Relaxed structures from a DFT study of F on O's site in amorphous In-Ga-Zn oxide (In:Ga:Zn = 3:1:1)

They can include metastable forms and reference structures, such as a clean host or a free molecule. Learned potentials proposed many of the starting structures, and made any amorphous part.

A periodic cell (FGa14In42O97Zn14, charge +1), relaxed in r2SCAN:
168
Lattice="13.0672 0 0 0 13.0672 0 0 0 13.0672" pbc="T T T"
O 4.178 11.135 0.04
O 3.622 5.379 0.122
Ga 5.405 1.993 0.208
Ga 0.036 8.641 0.317
O 6.534 9.398 0.419
Ga 12.528 3.784 0.47
O 0.286 10.405 0.45
O 6.929 2.857 0.777
O 1.19 3.048 0.834
O 6.63 6.494 0.894
O 11.899 1.974 1.007
In 2.493 7.114 1.042
O 9.277 1.072 1.22
In 7.967 8.132 1.275
In 4.639 9.508 1.312
O 2.445 0.238 1.432
Zn 4.199 12.423 1.417
O 5.507 0.72 1.511
O 9.198 4.252 1.45
In 9.706 11.257 1.5
In 2.864 4.005 1.598
In 7.212 4.717 1.647
In 0.368 12.218 1.667
O 11.902 4.925 1.835
O 0.539 7.865 1.865
In 7.444 0.867 2.153
Ga 10.854 1.103 2.246
O 9.551 9.293 2.175
O 11.318 12.368 2.16
O 7.902 11.816 2.438
O 2.105 5.687 2.538
O 3.16 8.528 2.553
Ga 10.13 5.217 2.698
O 8.703 6.69 2.788
O 4.897 11.081 2.802
O 6.718 8.764 3.035
O 3.665 2.848 3.091
In 0.097 6.177 3.106
Zn 1.242 9.266 3.071
Ga 6.715 10.597 3.154
In 2.449 1.196 3.337
O 0.978 11.075 3.3
O 0.438 0.695 3.35
O 6.467 4.76 3.524
O 10.855 1.887 3.883
O 11.16 6.484 3.919
In 9.803 8.165 3.959
O 7.625 1.511 4.071
In 6.844 6.812 4.171
O 9.493 4.389 4.305
In 12.801 2.371 4.488
O 0.899 7.812 4.453
O 0.087 4.545 4.554
In 3.04 7.773 4.66
Zn 0.288 12.162 4.686
O 3.609 0.292 4.78
Zn 4.409 2.934 4.816
In 7.596 3.572 4.887
O 4.907 6.999 4.896
O 6.509 11.156 4.949
In 4.306 11.407 4.909
O 11.174 9.331 5.009
Zn 7.285 13.013 5.123
O 1.63 2.238 5.353
O 3.199 9.732 5.37
In 11.084 4.976 5.503
O 8.135 8.029 5.49
O 11.772 12.786 5.601
Zn 12.734 8.475 5.802
O 9.096 12.65 5.835
In 10.2 1.376 5.893
O 5.907 2.749 5.913
In 10.503 11.077 5.867
In 1.565 4.651 6.022
O 6.984 5.482 6.035
O 3.559 4.073 6.141
O 11.632 3.053 6.213
Zn 7.202 9.659 6.171
O 2.576 6.542 6.46
O 1.139 12 6.49
In 4.832 5.772 6.569
F 12.613 6.246 6.576
In 2.439 0.684 6.66
O 8.44 2.563 6.717
O 6.681 0.074 7.039
O 8.819 10.3 7.128
O 3.722 11.944 7.074
O 9.96 5.592 7.236
In 2.372 10.342 7.19
Ga 6.666 1.91 7.328
In 7.92 6.725 7.375
O 0.737 9.021 7.353
O 5.899 10.038 7.538
Zn 8.372 12.171 7.641
In 12.498 12.7 7.7
Zn 8.999 4.027 7.848
O 11.336 10.986 7.774
O 10.96 1.103 7.935
Zn 5.443 11.888 7.915
O 3.656 1.807 8.002
Zn 12.294 2.611 8.008
Zn 1.778 7.347 8.039
O 0.754 1.267 8.106
Ga 3.348 3.632 8.112
O 1.557 4.143 8.097
O 5.706 7.204 8.096
O 11.179 8.293 8.114
O 4.77 4.735 8.412
Ga 9.636 9.285 8.45
In 11.596 6.271 8.499
O 3.169 8.762 8.587
Ga 5.053 8.862 8.624
O 8.515 7.905 8.941
In 12.548 9.739 8.889
O 6.373 2.075 9.141
O 7.522 5.257 9.093
O 11.999 4.111 9.261
O 0.46 6.7 9.38
O 8.609 12.778 9.392
Zn 9.832 1.262 9.525
O 9.46 3.17 9.471
O 0.332 11.806 9.544
Ga 5.575 5.948 9.601
O 5.203 12.493 9.732
Zn 1.2 0.541 9.853
In 4.289 1.429 9.932
O 9.857 10.13 10.074
In 0.868 3.909 10.158
O 3.013 3.389 10.299
In 7.386 3.482 10.406
O 5.098 9.566 10.4
O 10.718 6.146 10.457
Ga 10.514 4.229 10.622
O 3.923 6.442 10.616
In 7.004 0.209 10.686
In 8.535 6.581 10.702
O 6.526 7.236 10.847
O 10.695 0.132 10.889
O 12.508 9.33 10.902
O 2.329 10.269 10.903
Ga 9.487 11.755 10.94
O 2.787 0.288 11.001
In 3.033 8.336 10.951
O 0.535 1.984 11.068
In 4.008 11.451 11.109
O 5.664 4.576 11.229
O 8.208 1.791 11.431
In 12.765 6.726 11.351
In 6.949 9.456 11.467
In 0.54 11.097 11.546
O 7.678 11.443 11.494
O 5.458 1.237 11.641
Ga 3.865 4.291 11.649
O 8.759 4.648 11.606
In 10.534 9.133 11.819
O 0.215 4.817 11.989
In 11.885 1.184 12.118
O 11.053 3.228 12.094
O 8.679 8.213 12.156
O 1.364 7.705 12.317
In 5.314 6.601 12.423
O 10.231 11.03 12.6
In 1.97 1.408 12.725
O 0.37 12.915 12.697
O 11.618 7.703 12.856
O 3.968 8.13 12.934
O 3.754 2.796 12.996
In 9.093 2.825 13.012

A periodic cell (FGa14In42O97Zn14, charge +1), relaxed in HSE06:
168
Lattice="13.0672 0 0 0 13.0672 0 0 0 13.0672" pbc="T T T"
O 4.2 11.13 0.031
O 3.615 5.354 0.103
Ga 5.435 1.986 0.198
Ga 0.039 8.635 0.3
O 0.276 10.398 0.438
Ga 12.525 3.779 0.464
O 6.539 9.397 0.452
O 6.919 2.889 0.783
O 1.197 3.047 0.789
O 6.63 6.487 0.866
O 11.911 1.973 0.999
In 2.485 7.101 1.033
O 9.278 1.138 1.246
In 7.961 8.114 1.289
In 4.629 9.506 1.302
O 2.462 0.23 1.434
O 9.191 4.296 1.421
Zn 4.218 12.417 1.416
O 5.568 0.68 1.453
In 9.726 11.215 1.525
In 2.851 3.986 1.59
In 7.212 4.734 1.65
In 0.357 12.207 1.663
O 11.905 4.91 1.841
O 0.528 7.847 1.848
O 11.307 12.377 2.129
In 7.467 0.845 2.158
Ga 10.867 1.115 2.244
O 9.549 9.267 2.193
O 7.927 11.798 2.442
O 2.079 5.668 2.49
O 3.155 8.518 2.543
Ga 10.124 5.212 2.698
O 8.706 6.689 2.803
O 4.916 11.055 2.792
Zn 1.243 9.25 3.043
O 3.64 2.84 3.085
In 0.095 6.162 3.097
O 6.745 8.747 3.058
Ga 6.729 10.578 3.144
O 0.441 0.689 3.325
In 2.455 1.17 3.344
O 0.927 11.052 3.283
O 6.495 4.776 3.527
O 10.901 1.867 3.896
O 11.164 6.464 3.928
In 9.8 8.147 3.974
O 7.604 1.501 4.063
In 6.843 6.813 4.195
O 9.497 4.366 4.297
O 0.916 7.795 4.441
In 12.839 2.367 4.503
O 0.122 4.543 4.577
In 3.052 7.798 4.658
Zn 0.295 12.171 4.676
O 3.618 0.242 4.752
Zn 4.365 2.979 4.824
In 7.59 3.561 4.875
O 4.891 6.976 4.886
O 6.516 11.145 4.938
In 4.334 11.394 4.899
O 11.154 9.325 5.023
Zn 7.308 13.002 5.132
O 1.662 2.149 5.317
O 3.214 9.742 5.362
In 11.078 4.952 5.496
O 8.137 8.016 5.505
O 11.775 12.76 5.61
Zn 12.753 8.493 5.775
O 9.117 12.648 5.847
In 10.23 1.359 5.892
O 5.891 2.763 5.899
In 10.511 11.067 5.901
O 6.966 5.49 6.043
O 3.507 4.119 6.139
In 1.536 4.779 6.075
O 11.648 3.044 6.203
Zn 7.213 9.661 6.187
O 2.577 6.604 6.485
O 1.152 12.001 6.482
In 2.458 0.664 6.647
In 4.824 5.792 6.58
F 12.615 6.227 6.589
O 8.441 2.562 6.69
O 6.689 0.082 7.04
O 8.829 10.304 7.147
O 3.729 11.946 7.065
O 9.972 5.573 7.228
In 2.379 10.355 7.171
Ga 6.665 1.92 7.306
O 0.729 9.059 7.342
In 7.912 6.702 7.385
O 5.914 10.046 7.561
Zn 8.38 12.181 7.652
In 12.521 12.699 7.695
Zn 9.012 4.005 7.846
O 11.349 11.005 7.794
O 10.977 1.097 7.931
Zn 5.442 11.898 7.918
O 3.636 1.819 8
Zn 12.31 2.611 8.003
O 0.765 1.256 8.101
Ga 3.327 3.641 8.095
O 1.541 4.153 8.106
O 5.696 7.219 8.1
Zn 1.782 7.413 8.072
O 11.166 8.303 8.136
O 4.726 4.766 8.408
In 11.575 6.283 8.505
Ga 9.617 9.274 8.47
O 3.173 8.83 8.579
Ga 5.055 8.878 8.642
O 8.523 7.872 8.934
In 12.54 9.738 8.885
O 6.369 2.098 9.114
O 7.505 5.253 9.091
O 12.009 4.105 9.271
O 0.42 6.759 9.371
O 8.6 12.786 9.409
Zn 9.849 1.247 9.524
O 9.463 3.158 9.473
O 0.346 11.809 9.549
Ga 5.553 5.966 9.6
O 5.2 12.507 9.742
Zn 1.203 0.535 9.855
In 4.29 1.433 9.912
O 9.817 10.127 10.088
In 0.861 3.876 10.176
O 2.996 3.388 10.315
In 7.377 3.487 10.393
O 10.709 6.135 10.449
O 5.112 9.58 10.419
Ga 10.511 4.223 10.621
O 3.936 6.524 10.595
In 7.002 0.226 10.69
In 8.523 6.579 10.709
O 10.665 0.134 10.935
O 6.53 7.234 10.858
O 12.488 9.377 10.893
O 2.343 10.282 10.94
O 2.801 0.302 11.006
In 3.054 8.369 10.984
Ga 9.463 11.752 10.962
O 0.525 1.965 11.075
In 4.014 11.466 11.114
O 5.639 4.582 11.211
In 12.771 6.714 11.34
O 8.176 1.817 11.444
In 6.944 9.463 11.507
In 0.54 11.096 11.543
O 7.649 11.455 11.492
O 5.467 1.293 11.604
O 8.75 4.649 11.584
Ga 3.877 4.214 11.684
In 10.525 9.134 11.811
O 0.198 4.813 11.973
In 11.885 1.181 12.126
O 11.04 3.223 12.097
O 8.674 8.214 12.16
O 1.366 7.704 12.309
In 5.301 6.578 12.406
O 10.184 11.002 12.618
In 1.968 1.385 12.732
O 0.37 12.906 12.701
O 11.629 7.708 12.813
O 3.768 2.765 13.019
In 9.075 2.848 13.008
O 3.972 8.107 12.957
